Relaxed structures: Ge/Hg0.125Cd0.3125Mg0.5625S on Ge(110)

Each layer is strained to the substrate's lattice, and an alloy is one quasirandom cell.

Bulk Hg0.125Cd0.3125Mg0.5625S, strained in its (110) plane (5 Cd, 2 Hg, 9 Mg and 16 S atoms), relaxed in r2SCAN+rVV10:
32
Lattice="7.9903 0 0 0 11.3 0 0 0 8.2627" pbc="T T T"
Mg 3.991 0.022 1.028
S 2.087 4.188 0.976
S 5.93 4.251 1.028
Hg 0.034 5.703 1.003
Mg 3.99 5.707 1.026
S 2.09 9.809 1.025
S 5.934 9.883 0.957
Cd 0.04 11.286 0.997
S 0.008 1.322 3.146
S 3.994 1.263 3.111
Cd 2.019 2.847 3.118
Cd 5.978 2.825 3.107
S 3.904 6.985 3.102
S 0.072 7.128 3.109
Mg 2.04 8.543 3.101
Hg 5.94 8.539 3.127
S 2.073 4.219 5.238
S 5.941 4.281 5.163
Cd 0.031 5.696 5.182
Mg 3.99 5.705 5.17
S 1.986 9.844 5.171
Mg 0.001 11.27 5.167
Mg 3.944 11.28 5.175
S 5.962 9.933 5.265
S 3.908 1.318 7.225
S 0.05 1.393 7.153
Mg 2.002 2.822 7.228
Cd 5.95 2.807 7.215
S 3.995 7.037 7.226
S 0.005 7.201 7.209
Mg 2.05 8.503 7.227
Mg 5.944 8.49 7.23

A superlattice of the two layers (10 Cd, 64 Ge, 4 Hg, 18 Mg and 32 S atoms), relaxed in r2SCAN:
128
Lattice="7.9903 0 0 0 11.3 0 0 0 32.506" pbc="T T T"
Ge 1.988 4.337 0.888
Ge 1.999 9.985 0.905
Ge 5.986 10.007 0.901
Ge 5.995 4.425 0.998
Ge 0.006 0.086 1.069
Ge 3.984 0.091 1.081
Ge 0.028 5.777 1.107
Ge 3.961 5.767 1.083
Ge 0.007 1.686 2.947
Ge 3.986 1.693 2.953
Ge 1.995 3.112 2.997
Ge 5.993 3.089 3.026
Ge 0.002 7.355 2.986
Ge 3.99 7.352 2.969
Ge 1.997 8.763 3.009
Ge 5.991 8.761 2.994
Ge 0.001 0.26 4.953
Ge 3.998 0.263 4.955
Ge 1.999 4.495 5.006
Ge 5.994 4.491 5.019
Ge 0 5.905 4.965
Ge 3.998 5.904 4.959
Ge 5.992 10.147 5.001
Ge 2.001 10.152 5.009
Ge 0.004 1.674 6.957
Ge 4 1.672 6.962
Ge 2.003 3.085 7.001
Ge 5.996 3.084 7.014
Ge 0.004 7.329 6.954
Ge 4 7.322 6.962
Ge 2.004 8.737 7.002
Ge 5.995 8.738 6.998
Ge 0.007 5.914 8.942
Ge 0.008 0.263 8.956
Ge 4.001 0.261 8.962
Ge 2.002 4.5 9
Ge 6.002 4.502 9.007
Ge 4.001 5.911 8.963
Ge 2.003 10.149 9.003
Ge 6.001 10.152 8.996
Ge 4.003 1.686 10.947
Ge 0.008 7.323 10.93
Ge 0.009 1.669 10.955
Ge 2.003 3.089 11.006
Ge 6.004 3.087 11.008
Ge 4.004 7.329 10.955
Ge 2.005 8.738 11.01
Ge 6.002 8.738 10.998
Ge 0.007 5.895 12.901
Ge 0.008 0.278 12.959
Ge 4.003 0.318 12.959
Ge 2.025 4.518 13.009
Ge 5.981 4.513 13.012
Ge 4.004 5.949 12.961
Ge 2.024 10.19 13
Ge 5.982 10.19 12.984
Ge 0.003 7.358 14.829
Ge 2.045 2.956 14.915
Ge 5.96 2.954 14.921
Ge 2.079 8.62 14.898
Ge 5.923 8.63 14.885
Ge 0.01 1.622 14.984
Ge 4.001 1.507 15.086
Ge 4.006 7.135 15.091
Hg 0.015 5.804 16.751
Cd 0.032 11.291 16.933
S 2.02 4.044 16.993
S 5.986 4.06 16.99
S 2.029 9.645 17.027
S 5.974 9.71 16.961
Mg 3.997 5.478 17.112
Mg 3.982 11.122 17.076
Cd 5.988 2.554 19.047
Cd 2.003 2.569 19.078
Hg 5.974 8.232 19.116
Mg 1.997 8.263 19.103
S 3.993 1.008 19.176
S 0.002 1.057 19.244
S 0.074 6.832 19.151
S 3.89 6.752 19.176
S 5.919 4.021 21.117
S 2.073 3.945 21.216
Cd 0.024 5.41 21.213
Mg 3.971 5.44 21.218
S 2.004 9.59 21.159
Mg 0.013 10.987 21.233
Mg 3.965 11.022 21.227
S 5.969 9.667 21.256
S 0.053 1.138 23.186
Mg 2.006 2.558 23.201
Cd 5.954 2.555 23.17
S 3.988 6.793 23.242
S 0.005 6.93 23.229
Mg 2.034 8.242 23.197
Mg 5.954 8.214 23.204
S 3.911 1.066 23.252
S 2.08 3.939 25.198
S 5.922 4.004 25.248
S 5.924 9.631 25.173
Mg 3.979 5.448 25.282
Hg 0.027 5.455 25.308
S 2.068 9.539 25.26
Cd 0.03 11.033 25.292
Mg 3.966 11.037 25.286
Cd 2.025 2.569 27.306
Cd 5.964 2.555 27.301
Mg 2.021 8.268 27.32
Hg 5.911 8.28 27.313
S 3.992 0.98 27.37
S 0.002 1.067 27.441
S 3.885 6.721 27.365
S 0.053 6.875 27.413
S 5.923 4.019 29.343
S 2 9.616 29.348
S 2.062 3.955 29.417
Mg 3.979 5.422 29.423
Cd 0.009 5.407 29.47
S 5.979 9.67 29.456
Mg 0.008 11.009 29.458
Mg 3.977 11.028 29.456
Mg 1.994 2.625 31.436
Mg 2.014 8.333 31.409
S 0.025 1.175 31.458
S 3.958 1.171 31.469
S 0.002 6.933 31.542
S 3.986 6.864 31.456
Mg 5.967 8.308 31.452
Cd 5.984 2.773 31.567
